Relaxed structures from a DFT study of these cases:
- a 2-atom Co cluster on monolayer MoSe2
- a single Co adatom on monolayer MoSe2
- a 3-atom Co cluster on monolayer MoSe2
- a 4-atom Co cluster on monolayer MoSe2
- a 5-atom Co cluster on monolayer MoSe2
- a 6-atom Co cluster on monolayer MoSe2

They can include metastable forms and reference structures, such as a clean host or a free molecule. Learned potentials proposed many of the starting structures, and made any amorphous part.

A slab (Co3Mo16Se32, net moment 5 μB), relaxed in r2SCAN+rVV10:
51
Lattice="13.2152 0 0 6.6076 11.4447 0 0 0 21.8" pbc="T T F"
Se 1.646 0.959 2.019
Se 4.957 0.97 1.995
Se 8.258 0.97 1.996
Se 11.571 0.956 2.018
Se 3.295 3.8 2.034
Se 6.607 3.802 2.027
Se 9.918 3.802 2.031
Se 13.217 3.804 2.019
Se 4.958 6.654 2.005
Se 8.257 6.655 2.005
Se 11.527 6.69 1.953
Se 14.904 6.691 1.953
Se 6.609 9.528 1.984
Se 9.897 9.546 1.972
Se 16.533 9.545 1.972
Se 13.216 9.556 1.969
Mo 6.608 0.006 3.648
Mo 13.217 5.807 3.589
Mo 4.955 8.576 3.642
Mo 8.26 8.576 3.644
Mo 11.556 8.594 3.617
Mo 14.875 8.593 3.618
Mo 9.928 11.44 3.643
Mo 16.503 11.438 3.643
Mo 1.652 2.847 3.681
Mo 4.953 2.843 3.682
Mo 8.263 2.846 3.682
Mo 11.559 2.85 3.677
Mo 6.607 5.712 3.672
Mo 9.924 5.725 3.666
Mo 16.505 5.728 3.666
Mo 6.609 11.419 3.663
Se 4.959 0.933 5.324
Se 8.256 0.933 5.323
Se 6.607 3.807 5.333
Se 13.21 4.022 5.314
Se 4.95 6.681 5.314
Se 8.265 6.681 5.314
Se 11.57 6.718 5.288
Se 14.86 6.717 5.29
Se 6.607 9.499 5.307
Se 9.922 9.527 5.293
Se 13.215 9.534 5.277
Se 16.51 9.527 5.293
Se 1.661 0.85 5.371
Se 11.555 0.856 5.36
Se 3.304 3.82 5.377
Se 9.912 3.818 5.374
Co 11.825 2.778 6.524
Co 14.619 2.789 6.498
Co 13.236 2.432 8.293

A slab (Co3Mo16Se32, net moment 5 μB), relaxed in r2SCAN+rVV10:
51
Lattice="13.2152 0 0 6.6076 11.4447 0 0 0 21.8" pbc="T T F"
Se 11.551 6.604 1.834
Se 9.899 3.806 1.942
Se 13.221 3.802 1.945
Se 14.865 6.681 1.939
Se 9.899 9.545 1.905
Se 13.26 9.579 1.854
Se 1.672 0.933 1.987
Se 11.572 0.942 1.954
Se 4.927 0.962 1.959
Se 8.26 0.966 1.952
Se 3.298 3.824 1.955
Se 6.595 3.833 1.966
Se 4.952 6.683 1.963
Se 8.248 6.722 1.981
Se 6.656 9.516 2.012
Se 16.538 9.537 1.951
Mo 11.594 8.538 3.406
Mo 6.588 0.009 3.589
Mo 13.212 0 3.635
Mo 1.662 2.88 3.615
Mo 4.936 2.876 3.62
Mo 8.251 2.868 3.611
Mo 11.56 2.86 3.602
Mo 6.587 5.74 3.627
Mo 9.91 5.724 3.586
Mo 13.188 5.735 3.572
Mo 16.508 5.73 3.616
Mo 4.948 8.566 3.628
Mo 14.848 8.596 3.578
Mo 9.949 11.38 3.615
Mo 16.517 11.444 3.609
Mo 8.365 8.6 3.661
Se 14.832 6.692 5.241
Se 11.508 6.753 5.219
Se 13.116 9.54 5.203
Se 1.641 0.956 5.264
Se 4.962 0.953 5.296
Se 8.249 0.95 5.254
Se 11.543 0.967 5.272
Se 3.293 3.832 5.282
Se 6.602 3.821 5.274
Se 9.914 3.819 5.256
Se 13.2 3.846 5.252
Se 8.283 6.644 5.33
Se 4.938 6.676 5.291
Se 16.486 9.534 5.261
Se 6.605 9.556 5.29
Co 10.55 9.238 5.484
Co 8.479 8.768 6.409
Co 9.839 11.183 6.464
Se 10.108 9.394 7.88

A slab (Co3Mo16Se32, net moment 3 μB), relaxed in PBEsol:
51
Lattice="13.0708 0 0 6.5354 11.3196 0 0 0 21.5617" pbc="T T F"
Se 4.906 0.946 1.938
Se 8.165 0.946 1.937
Se 6.535 3.767 1.945
Se 4.901 6.596 1.939
Se 8.17 6.596 1.938
Se 11.43 6.6 1.925
Se 14.711 6.6 1.925
Se 6.535 9.44 1.935
Se 9.8 9.435 1.926
Se 13.071 9.44 1.927
Se 16.342 9.434 1.926
Se 1.638 0.957 1.985
Se 11.432 0.957 1.985
Se 3.251 3.762 1.974
Se 9.819 3.762 1.974
Se 13.071 3.752 2.009
Mo 6.535 0.001 3.606
Mo 4.907 2.816 3.615
Mo 8.164 2.816 3.615
Mo 6.535 5.656 3.606
Mo 9.81 5.673 3.61
Mo 13.071 5.707 3.604
Mo 16.331 5.673 3.61
Mo 4.901 8.488 3.595
Mo 8.17 8.488 3.595
Mo 11.435 8.489 3.586
Mo 14.706 8.489 3.586
Mo 6.535 11.308 3.622
Mo 9.836 11.31 3.606
Mo 16.305 11.31 3.606
Mo 1.649 2.825 3.651
Mo 11.421 2.825 3.651
Se 1.662 0.845 5.34
Se 11.408 0.845 5.34
Se 4.913 0.936 5.282
Se 8.157 0.936 5.282
Se 3.337 3.813 5.335
Se 6.535 3.771 5.274
Se 9.734 3.813 5.335
Se 4.906 6.613 5.266
Se 8.165 6.613 5.266
Se 11.43 6.632 5.269
Se 14.712 6.632 5.269
Se 6.535 9.403 5.264
Se 9.816 9.415 5.258
Se 13.071 9.427 5.251
Se 16.326 9.415 5.258
Se 13.071 3.924 5.376
Co 11.469 2.797 6.356
Co 14.672 2.797 6.356
Co 13.071 1.468 7.087

A slab (Co3Mo16Se32, net moment 3 μB), relaxed in rev-vdW-DF2:
51
Lattice="13.2148 0 0 6.6074 11.4444 0 0 0 21.7994" pbc="T T F"
Se 1.655 0.965 2.014
Se 4.96 0.958 1.967
Se 8.255 0.958 1.967
Se 11.56 0.965 2.014
Se 3.289 3.804 2.005
Se 6.607 3.808 1.978
Se 9.926 3.804 2.005
Se 13.215 3.796 2.037
Se 4.955 6.668 1.971
Se 8.259 6.668 1.971
Se 11.556 6.674 1.955
Se 14.874 6.674 1.955
Se 6.607 9.543 1.968
Se 9.908 9.537 1.956
Se 13.215 9.543 1.958
Se 16.522 9.537 1.956
Mo 6.607 0.002 3.645
Mo 6.607 5.718 3.647
Mo 13.215 5.773 3.642
Mo 4.955 8.581 3.637
Mo 8.26 8.581 3.637
Mo 11.561 8.583 3.627
Mo 14.869 8.583 3.627
Mo 9.945 11.434 3.644
Mo 16.485 11.434 3.644
Mo 4.961 2.847 3.656
Mo 8.254 2.847 3.656
Mo 1.668 2.856 3.689
Mo 11.547 2.856 3.689
Mo 9.919 5.735 3.651
Mo 16.511 5.735 3.651
Mo 6.607 11.434 3.664
Se 4.967 0.945 5.33
Se 8.248 0.945 5.33
Se 6.607 3.812 5.324
Se 4.959 6.685 5.316
Se 8.256 6.685 5.316
Se 11.557 6.706 5.318
Se 14.873 6.706 5.318
Se 6.607 9.507 5.313
Se 9.924 9.521 5.308
Se 13.215 9.532 5.3
Se 16.506 9.521 5.308
Se 1.68 0.858 5.388
Se 11.535 0.858 5.388
Se 3.369 3.852 5.388
Se 9.846 3.852 5.388
Se 13.215 3.963 5.418
Co 11.607 2.822 6.422
Co 14.822 2.823 6.422
Co 13.215 1.517 7.238

A slab (Co3Mo16Se32, net moment 5 μB), relaxed in PBEsol:
51
Lattice="13.0708 0 0 6.5354 11.3196 0 0 0 21.5617" pbc="T T F"
Se 8.117 6.623 1.892
Se 11.488 6.623 1.891
Se 6.517 9.446 1.921
Se 13.09 9.446 1.921
Se 16.339 9.413 1.932
Se 9.802 9.461 1.917
Se 1.637 0.967 1.956
Se 4.899 0.967 1.956
Se 8.175 0.95 1.967
Se 11.431 0.95 1.967
Se 3.268 3.754 2.003
Se 6.543 3.751 1.995
Se 9.803 3.764 1.967
Se 13.063 3.751 1.994
Se 4.897 6.572 1.967
Se 14.71 6.572 1.966
Mo 9.803 5.763 3.519
Mo 3.267 0.009 3.611
Mo 8.173 2.819 3.643
Mo 11.433 2.819 3.643
Mo 3.268 5.648 3.645
Mo 6.552 5.655 3.631
Mo 13.055 5.655 3.629
Mo 4.904 8.48 3.602
Mo 8.159 8.503 3.568
Mo 11.447 8.503 3.567
Mo 14.703 8.48 3.601
Mo 6.554 11.318 3.603
Mo 13.052 11.317 3.603
Mo 16.338 11.289 3.61
Mo 4.914 2.813 3.662
Mo 14.693 2.813 3.661
Se 9.802 4.012 5.23
Se 8.183 6.651 5.246
Se 11.424 6.651 5.245
Se 9.804 9.425 5.237
Se 8.17 0.837 5.317
Se 11.435 0.838 5.316
Se 1.635 0.916 5.299
Se 4.9 0.916 5.299
Se 3.268 3.764 5.316
Se 4.914 6.608 5.286
Se 14.692 6.608 5.285
Se 6.548 9.422 5.256
Se 13.058 9.421 5.255
Se 16.338 9.391 5.269
Se 6.556 3.773 5.377
Se 13.05 3.775 5.375
Co 8.489 2.751 6.447
Co 11.117 2.753 6.447
Co 9.811 2.577 8.167

A slab (Co3Mo16Se32, net moment 5 μB), relaxed in rev-vdW-DF2:
51
Lattice="13.2148 0 0 6.6074 11.4444 0 0 0 21.7994" pbc="T T F"
Se 8.212 6.696 1.925
Se 11.61 6.697 1.924
Se 1.655 0.974 1.986
Se 4.953 0.974 1.985
Se 8.265 0.959 1.998
Se 11.558 0.958 1.998
Se 3.304 3.798 2.028
Se 6.615 3.794 2.024
Se 9.911 3.807 1.998
Se 13.207 3.794 2.023
Se 4.951 6.647 1.996
Se 14.872 6.647 1.996
Se 6.59 9.549 1.954
Se 13.232 9.549 1.954
Se 16.518 9.517 1.965
Se 9.911 9.562 1.951
Mo 9.911 5.825 3.562
Mo 4.957 8.573 3.643
Mo 8.25 8.596 3.611
Mo 11.573 8.596 3.611
Mo 14.865 8.573 3.644
Mo 6.626 11.441 3.644
Mo 13.196 11.442 3.643
Mo 3.304 0.009 3.652
Mo 1.642 2.845 3.696
Mo 4.965 2.844 3.696
Mo 8.261 2.85 3.683
Mo 11.561 2.849 3.682
Mo 3.304 5.71 3.683
Mo 6.624 5.719 3.669
Mo 13.199 5.718 3.667
Mo 16.519 11.414 3.65
Se 1.654 0.93 5.347
Se 4.954 0.93 5.347
Se 9.913 4.04 5.278
Se 4.967 6.679 5.334
Se 8.271 6.722 5.297
Se 11.552 6.721 5.296
Se 14.854 6.678 5.334
Se 6.619 9.526 5.307
Se 9.911 9.53 5.289
Se 13.203 9.527 5.306
Se 16.519 9.497 5.319
Se 8.26 0.851 5.367
Se 11.56 0.852 5.366
Se 3.304 3.805 5.362
Se 6.622 3.817 5.422
Se 13.199 3.817 5.418
Co 8.58 2.784 6.528
Co 11.224 2.777 6.546
Co 9.893 2.659 8.289

A slab (Co4Mo16Se32, net moment 8 μB), relaxed in r2SCAN+rVV10:
52
Lattice="13.2152 0 0 6.6076 11.4447 0 0 0 21.8" pbc="T T F"
Se 11.545 0.943 2.014
Se 1.66 0.957 1.972
Se 4.977 0.982 2.005
Se 8.274 0.975 2.033
Se 3.308 3.793 1.984
Se 9.917 3.794 2.023
Se 13.194 3.789 1.995
Se 8.261 6.646 1.997
Se 4.97 6.658 2.021
Se 11.552 6.668 1.976
Se 14.843 6.667 1.952
Se 6.622 9.53 1.984
Se 9.933 9.548 1.958
Se 13.214 9.558 1.978
Se 16.509 9.553 1.989
Se 6.621 3.848 2.064
Mo 0.012 0.012 3.629
Mo 3.31 0.007 3.633
Mo 1.648 2.854 3.645
Mo 13.203 5.713 3.63
Mo 16.465 5.699 3.621
Mo 8.303 8.562 3.61
Mo 11.568 8.587 3.629
Mo 14.848 8.567 3.619
Mo 18.156 8.595 3.634
Mo 6.615 0.006 3.665
Mo 11.564 2.839 3.68
Mo 4.936 2.88 3.678
Mo 8.286 2.877 3.701
Mo 9.919 5.706 3.653
Mo 6.637 5.773 3.694
Mo 16.52 11.435 3.69
Se 1.66 0.949 5.297
Se 4.949 0.952 5.311
Se 8.257 0.953 5.341
Se 3.274 3.818 5.315
Se 9.935 3.823 5.348
Se 13.221 3.815 5.304
Se 11.578 6.68 5.29
Se 14.833 6.668 5.286
Se 6.644 9.525 5.265
Se 9.931 9.547 5.281
Se 13.211 9.525 5.295
Se 16.485 9.504 5.322
Se 11.59 0.892 5.367
Se 6.603 3.831 5.387
Se 4.785 6.716 5.363
Se 8.363 6.749 5.408
Co 6.558 5.976 6.464
Co 17.572 8.248 7.235
Co 18.606 10.322 7.202
Co 6.609 8.147 7.473

A slab (Co4Mo16Se32, net moment 6 μB), relaxed in r2SCAN+rVV10:
52
Lattice="13.2152 0 0 6.6076 11.4447 0 0 0 21.8" pbc="T T F"
Se 8.257 0.941 1.969
Se 1.641 0.959 2.029
Se 4.94 0.961 2.005
Se 11.578 0.951 2.004
Se 3.299 3.813 2.022
Se 6.602 3.784 1.958
Se 9.928 3.806 1.976
Se 13.225 3.804 2.002
Se 4.949 6.683 2.013
Se 8.284 6.698 1.956
Se 11.568 6.683 1.969
Se 14.864 6.67 2.014
Se 6.603 9.542 2.029
Se 9.896 9.549 2.004
Se 13.204 9.546 1.974
Se 16.533 9.543 2.019
Mo 6.603 0.003 3.644
Mo 9.904 0.03 3.65
Mo 8.262 2.85 3.621
Mo 6.67 5.687 3.598
Mo 9.918 5.726 3.623
Mo 13.182 5.713 3.648
Mo 11.558 8.586 3.641
Mo 14.841 8.604 3.633
Mo 3.297 0.003 3.672
Mo 13.204 0.003 3.688
Mo 4.966 2.866 3.664
Mo 11.568 2.86 3.657
Mo 14.862 2.868 3.687
Mo 3.293 5.706 3.658
Mo 4.962 8.592 3.668
Mo 8.261 8.568 3.665
Se 1.649 0.957 5.338
Se 4.965 0.952 5.315
Se 8.248 0.975 5.302
Se 11.55 0.969 5.327
Se 6.643 3.801 5.291
Se 9.903 3.819 5.283
Se 13.199 3.821 5.326
Se 5.092 6.582 5.304
Se 8.284 6.652 5.293
Se 11.541 6.677 5.298
Se 14.791 6.703 5.332
Se 9.918 9.53 5.314
Se 13.19 9.552 5.303
Se 3.315 3.797 5.394
Se 6.631 9.536 5.389
Se 16.461 9.599 5.365
Co 16.572 5.876 6.508
Co 18.072 8.449 6.508
Co 15.774 8.025 7.122
Co 4.189 7.127 8.338

A slab (Co4Mo16Se32, net moment 6 μB), relaxed in r2SCAN+rVV10:
52
Lattice="13.2152 0 0 6.6076 11.4447 0 0 0 21.8" pbc="T T F"
Se 1.665 0.943 2.011
Se 4.973 0.941 2.042
Se 8.231 0.947 2.028
Se 11.571 0.953 1.982
Se 3.315 3.8 2.004
Se 6.586 3.829 1.984
Se 9.918 3.821 1.966
Se 13.224 3.805 1.991
Se 4.951 6.686 1.997
Se 8.251 6.687 1.991
Se 11.567 6.683 1.976
Se 14.868 6.659 1.97
Se 6.599 9.535 2.008
Se 9.902 9.546 1.996
Se 16.526 9.535 1.998
Se 13.206 9.563 2.016
Mo 9.933 0 3.641
Mo 8.249 2.917 3.625
Mo 11.559 2.859 3.641
Mo 3.303 5.72 3.647
Mo 9.914 5.724 3.63
Mo 13.217 5.719 3.639
Mo 11.534 8.582 3.642
Mo 14.872 8.557 3.621
Mo 13.211 0.001 3.658
Mo 1.655 2.856 3.659
Mo 4.977 2.872 3.672
Mo 6.599 5.729 3.652
Mo 4.953 8.575 3.672
Mo 8.257 8.587 3.66
Mo 9.912 11.419 3.677
Mo 13.208 11.433 3.702
Se 1.644 0.95 5.316
Se 8.358 1.05 5.325
Se 11.566 0.96 5.309
Se 3.303 3.823 5.311
Se 6.619 3.835 5.32
Se 9.915 3.836 5.29
Se 13.209 3.816 5.3
Se 4.952 6.668 5.316
Se 8.264 6.673 5.299
Se 11.555 6.665 5.29
Se 14.868 6.662 5.299
Se 6.609 9.536 5.317
Se 9.908 9.52 5.332
Se 16.482 9.543 5.324
Se 4.914 0.979 5.407
Se 13.227 9.414 5.384
Co 13.301 11.397 6.39
Co 14.971 9.845 7.206
Co 8.57 0.663 7.667
Co 13.454 10.959 8.645

A slab (Co4Mo16Se32, net moment 8 μB), relaxed in r2SCAN+rVV10:
52
Lattice="13.2152 0 0 6.6076 11.4447 0 0 0 21.8" pbc="T T F"
Se 1.652 0.947 1.998
Se 4.957 0.949 2.008
Se 8.25 0.956 1.995
Se 11.567 0.959 1.992
Se 3.307 3.806 2
Se 6.605 3.81 1.993
Se 9.912 3.816 1.995
Se 13.214 3.81 1.991
Se 4.962 6.676 2.009
Se 8.264 6.678 1.995
Se 11.556 6.683 1.995
Se 14.867 6.677 2.012
Se 6.613 9.542 1.993
Se 9.915 9.54 2.008
Se 13.211 9.537 2.005
Se 16.513 9.551 1.987
Mo 9.909 0.015 3.645
Mo 14.86 2.851 3.649
Mo 13.192 5.714 3.647
Mo 18.162 8.606 3.638
Mo 3.302 0.002 3.666
Mo 13.214 0 3.656
Mo 4.964 2.86 3.664
Mo 8.257 2.863 3.65
Mo 11.563 2.862 3.653
Mo 3.31 5.706 3.659
Mo 6.627 5.708 3.654
Mo 9.911 5.724 3.655
Mo 8.259 8.581 3.658
Mo 11.563 8.579 3.666
Mo 14.875 8.601 3.656
Mo 13.219 11.443 3.664
Se 4.959 0.95 5.324
Se 1.645 0.951 5.32
Se 8.262 0.962 5.316
Se 11.562 0.959 5.311
Se 3.311 3.808 5.317
Se 6.614 3.817 5.329
Se 9.909 3.815 5.311
Se 13.209 3.813 5.313
Se 4.983 6.676 5.309
Se 8.266 6.675 5.317
Se 11.556 6.669 5.32
Se 14.846 6.663 5.316
Se 6.601 9.536 5.31
Se 9.908 9.537 5.32
Se 13.222 9.536 5.326
Se 16.518 9.549 5.318
Co 3.903 4.563 7.528
Co 15.575 6.431 7.494
Co 16.298 8.641 7.502
Co 4.595 6.753 7.613

A slab (Co4Mo16Se32, net moment 6 μB), relaxed in r2SCAN+rVV10:
52
Lattice="13.2152 0 0 6.6076 11.4447 0 0 0 21.8" pbc="T T F"
Se 4.948 0.928 1.957
Se 8.27 0.948 1.969
Se 11.576 0.939 1.987
Se 1.647 0.956 2.023
Se 3.293 3.821 2.02
Se 6.626 3.835 1.957
Se 9.913 3.826 1.969
Se 13.215 3.816 2.028
Se 4.951 6.679 2.024
Se 8.252 6.686 2.003
Se 11.559 6.678 1.992
Se 14.865 6.677 2.028
Se 6.601 9.541 2.023
Se 9.898 9.539 2.003
Se 13.206 9.531 1.969
Se 16.538 9.534 1.988
Mo 5.014 2.828 3.604
Mo 11.529 2.838 3.637
Mo 8.264 2.865 3.62
Mo 9.907 5.726 3.65
Mo 11.558 8.586 3.649
Mo 14.869 8.625 3.637
Mo 13.214 11.439 3.62
Mo 16.525 11.441 3.642
Mo 3.316 0.002 3.661
Mo 13.207 0.006 3.68
Mo 1.645 2.847 3.668
Mo 3.312 5.736 3.668
Mo 6.613 5.711 3.661
Mo 13.185 5.74 3.67
Mo 8.256 8.585 3.671
Mo 18.161 8.587 3.681
Se 4.986 0.943 5.293
Se 8.255 0.956 5.276
Se 11.541 0.951 5.32
Se 3.45 3.732 5.334
Se 6.633 3.794 5.293
Se 9.889 3.808 5.295
Se 13.12 3.805 5.348
Se 8.262 6.67 5.317
Se 11.529 6.695 5.324
Se 14.827 6.764 5.346
Se 6.604 9.539 5.332
Se 9.918 9.538 5.317
Se 13.21 9.561 5.295
Se 16.51 9.558 5.319
Se 1.667 0.926 5.381
Se 4.987 6.677 5.382
Co 14.903 3.003 6.508
Co 16.415 5.622 6.512
Co 14.131 5.193 6.999
Co 2.528 4.259 8.322

A slab (Co4Mo16Se32, net moment 6 μB), relaxed in r2SCAN+rVV10:
52
Lattice="13.2152 0 0 6.6076 11.4447 0 0 0 21.8" pbc="T T F"
Se 8.224 0.944 1.943
Se 11.599 0.943 1.941
Se 6.581 3.789 1.943
Se 9.911 3.814 1.924
Se 13.242 3.79 1.941
Se 8.268 6.713 1.941
Se 11.555 6.712 1.941
Se 1.659 0.95 2.031
Se 4.949 0.95 2.033
Se 3.304 3.844 2.045
Se 4.935 6.688 2.037
Se 14.887 6.687 2.037
Se 6.583 9.523 2.045
Se 9.911 9.545 2.031
Se 13.24 9.523 2.046
Se 16.519 9.513 2.037
Mo 9.912 0.08 3.586
Mo 8.256 2.859 3.589
Mo 11.567 2.859 3.587
Mo 6.677 5.682 3.586
Mo 9.912 5.727 3.587
Mo 13.145 5.682 3.586
Mo 3.304 0 3.693
Mo 6.623 0.006 3.676
Mo 13.2 0.005 3.675
Mo 4.969 2.872 3.676
Mo 14.854 2.872 3.674
Mo 16.519 5.737 3.71
Mo 8.256 8.567 3.676
Mo 11.566 8.567 3.675
Mo 14.88 8.576 3.71
Mo 18.158 8.576 3.71
Se 9.913 3.816 5.232
Se 1.638 0.962 5.334
Se 4.969 0.961 5.334
Se 8.276 1.005 5.284
Se 11.548 1.007 5.284
Se 6.661 3.804 5.284
Se 13.162 3.802 5.284
Se 8.298 6.636 5.283
Se 11.525 6.637 5.284
Se 9.912 9.522 5.334
Se 3.302 3.81 5.393
Se 5.156 6.56 5.37
Se 14.667 6.56 5.368
Se 6.611 9.54 5.392
Se 13.211 9.538 5.392
Se 16.518 9.769 5.37
Co 16.519 6.085 6.513
Co 15.185 8.399 6.516
Co 17.855 8.401 6.512
Co 16.524 7.627 8.238

A slab (Co4Mo16Se32, net moment 8 μB), relaxed in r2SCAN+rVV10:
52
Lattice="13.2152 0 0 6.6076 11.4447 0 0 0 21.8" pbc="T T F"
Se 8.254 0.824 1.816
Se 11.674 6.745 1.815
Se 4.921 0.958 1.925
Se 14.919 6.654 1.93
Se 13.237 9.525 1.888
Se 16.564 9.503 1.93
Se 9.89 9.565 1.924
Se 1.602 0.981 1.967
Se 11.531 0.995 1.953
Se 3.276 3.797 1.966
Se 6.587 3.799 1.953
Se 13.163 3.823 1.952
Se 9.845 3.853 1.978
Se 5.019 6.639 1.982
Se 8.263 6.701 1.953
Se 6.61 9.571 1.966
Mo 8.175 2.631 3.517
Mo 10.07 5.911 3.516
Mo 11.582 8.618 3.547
Mo 13.195 11.411 3.548
Mo 3.28 0.014 3.599
Mo 13.181 0.039 3.63
Mo 4.942 2.835 3.604
Mo 11.47 2.916 3.594
Mo 14.816 2.871 3.629
Mo 3.334 5.707 3.615
Mo 13.219 5.76 3.577
Mo 4.984 8.565 3.615
Mo 8.275 8.608 3.604
Mo 14.885 8.573 3.569
Mo 16.489 11.423 3.577
Mo 6.658 5.693 3.663
Co 9.076 4.299 4.827
Se 4.95 0.926 5.242
Se 14.897 6.682 5.238
Se 13.223 9.533 5.216
Se 16.529 9.509 5.238
Se 9.933 9.556 5.242
Se 8.227 0.809 5.274
Se 1.628 0.968 5.281
Se 11.46 0.985 5.29
Se 6.616 3.747 5.328
Se 3.29 3.8 5.271
Se 13.137 3.889 5.29
Se 4.98 6.662 5.281
Se 8.323 6.702 5.328
Se 11.673 6.777 5.274
Se 6.614 9.555 5.271
Co 10.929 3.228 6.067
Co 8.615 2.762 6.548
Co 10.177 5.464 6.551
Se 9.929 3.802 8.167

A slab (Co4Mo16Se32, net moment 8 μB), relaxed in PBEsol:
52
Lattice="13.0708 0 0 6.5354 11.3196 0 0 0 21.5617" pbc="T T F"
Se 8.168 0.938 1.948
Se 11.438 0.939 1.949
Se 6.53 3.761 1.943
Se 9.804 3.77 1.94
Se 13.075 3.76 1.943
Se 8.175 6.609 1.935
Se 11.43 6.61 1.935
Se 16.338 9.439 1.946
Se 1.633 0.947 1.962
Se 4.902 0.947 1.961
Se 3.268 3.777 1.971
Se 4.9 6.605 1.971
Se 14.707 6.605 1.971
Se 6.535 9.437 1.953
Se 9.803 9.441 1.958
Se 13.072 9.436 1.953
Mo 3.268 0.006 3.625
Mo 6.538 0 3.62
Mo 9.803 0.005 3.612
Mo 13.068 0.001 3.621
Mo 4.907 2.83 3.627
Mo 8.171 2.828 3.605
Mo 11.435 2.828 3.607
Mo 14.7 2.83 3.627
Mo 6.566 5.645 3.599
Mo 13.039 5.644 3.597
Mo 3.269 5.654 3.638
Mo 9.803 5.662 3.601
Mo 8.169 8.486 3.614
Mo 11.437 8.486 3.615
Mo 14.713 8.509 3.617
Mo 17.963 8.51 3.615
Se 1.629 0.94 5.29
Se 4.907 0.939 5.29
Se 8.172 0.952 5.279
Se 11.434 0.951 5.28
Se 3.269 3.772 5.312
Se 6.554 3.773 5.283
Se 9.802 3.775 5.267
Se 13.053 3.774 5.283
Se 4.954 6.602 5.277
Se 8.181 6.598 5.274
Se 11.425 6.597 5.273
Se 14.651 6.599 5.275
Se 6.536 9.432 5.283
Se 9.803 9.431 5.279
Se 13.07 9.433 5.284
Se 16.338 9.43 5.308
Co 3.286 4.758 7.451
Co 4.444 6.603 7.495
Co 15.15 6.572 7.489
Co 16.309 8.416 7.454

A slab (Co4Mo16Se32, net moment 8 μB), relaxed in rev-vdW-DF2:
52
Lattice="13.2148 0 0 6.6074 11.4444 0 0 0 21.7994" pbc="T T F"
Se 8.257 0.95 1.98
Se 11.565 0.95 1.979
Se 1.652 0.957 1.992
Se 4.956 0.957 1.993
Se 3.305 3.818 2.001
Se 6.604 3.801 1.973
Se 9.911 3.812 1.972
Se 13.218 3.801 1.972
Se 4.954 6.679 2.002
Se 8.267 6.682 1.966
Se 11.555 6.682 1.965
Se 14.868 6.677 2.001
Se 6.607 9.541 1.984
Se 9.911 9.545 1.989
Se 13.216 9.541 1.985
Se 16.518 9.544 1.976
Mo 9.911 0.005 3.65
Mo 8.261 2.859 3.647
Mo 11.561 2.859 3.647
Mo 6.64 5.706 3.637
Mo 9.911 5.725 3.643
Mo 13.181 5.706 3.635
Mo 3.304 0.006 3.666
Mo 6.61 0.001 3.662
Mo 13.213 0.001 3.661
Mo 4.961 2.861 3.667
Mo 14.862 2.861 3.665
Mo 3.304 5.713 3.678
Mo 8.259 8.579 3.655
Mo 11.563 8.579 3.655
Mo 14.876 8.604 3.657
Mo 18.161 8.605 3.656
Se 1.647 0.952 5.34
Se 4.96 0.951 5.341
Se 8.264 0.961 5.33
Se 11.559 0.96 5.329
Se 6.627 3.815 5.332
Se 9.911 3.816 5.317
Se 13.196 3.814 5.33
Se 5.008 6.673 5.321
Se 8.27 6.671 5.324
Se 11.552 6.671 5.323
Se 14.812 6.67 5.32
Se 6.609 9.538 5.332
Se 9.911 9.534 5.329
Se 13.214 9.537 5.333
Se 3.304 3.813 5.364
Se 16.518 9.534 5.356
Co 3.338 4.804 7.555
Co 15.317 6.625 7.578
Co 4.498 6.678 7.58
Co 16.479 8.498 7.566

A slab (Co4Mo16Se32, net moment 6 μB), relaxed in PBEsol:
52
Lattice="13.0708 0 0 6.5354 11.3196 0 0 0 21.5617" pbc="T T F"
Se 4.878 0.918 1.908
Se 8.169 0.944 1.906
Se 11.457 0.917 1.916
Se 6.546 3.806 1.908
Se 9.789 3.805 1.914
Se 13.036 9.429 1.914
Se 16.371 9.429 1.916
Se 1.632 0.938 1.972
Se 3.251 3.783 1.97
Se 13.074 3.779 1.983
Se 4.905 6.608 1.972
Se 8.174 6.611 1.983
Se 11.451 6.595 1.988
Se 14.701 6.597 1.983
Se 6.542 9.429 1.986
Se 9.798 9.425 1.983
Mo 3.273 0.006 3.632
Mo 6.527 0 3.57
Mo 13.066 0.008 3.639
Mo 1.628 2.801 3.627
Mo 4.952 2.801 3.558
Mo 8.165 2.837 3.57
Mo 11.379 2.796 3.566
Mo 3.29 5.68 3.627
Mo 6.533 5.652 3.632
Mo 9.809 5.652 3.638
Mo 11.447 8.489 3.638
Mo 17.963 8.49 3.639
Mo 14.706 8.557 3.566
Mo 16.342 11.317 3.575
Mo 13.066 5.663 3.66
Mo 8.171 8.489 3.653
Se 8.165 0.946 5.224
Se 4.934 0.942 5.26
Se 11.399 0.934 5.266
Se 3.397 3.699 5.266
Se 6.553 3.746 5.26
Se 9.771 3.743 5.262
Se 12.928 3.676 5.286
Se 8.171 6.59 5.302
Se 11.432 6.606 5.345
Se 14.717 6.776 5.286
Se 6.525 9.439 5.303
Se 9.816 9.438 5.302
Se 13.081 9.476 5.262
Se 16.328 9.471 5.266
Se 1.641 0.921 5.369
Se 4.924 6.608 5.369
Co 14.714 3.039 6.438
Co 16.161 5.547 6.438
Co 13.673 5.312 6.628
Co 15.071 4.505 8.107
